Relaxed crystal structures

CdSb2O4 (P42/mbc), relaxed in r2SCAN:
{"group": "P4_2/mbc", "cell": {"a": 9.046, "c": 6.105}, "sites": [["Cd", "4d", 0, 0.5, 0.25], ["Sb", "8h", 0.1712, 0.1858, 0], ["O", "8g", 0.1838, 0.6838, 0.25], ["O", "8h", 0.155, 0.3994, 0]]}
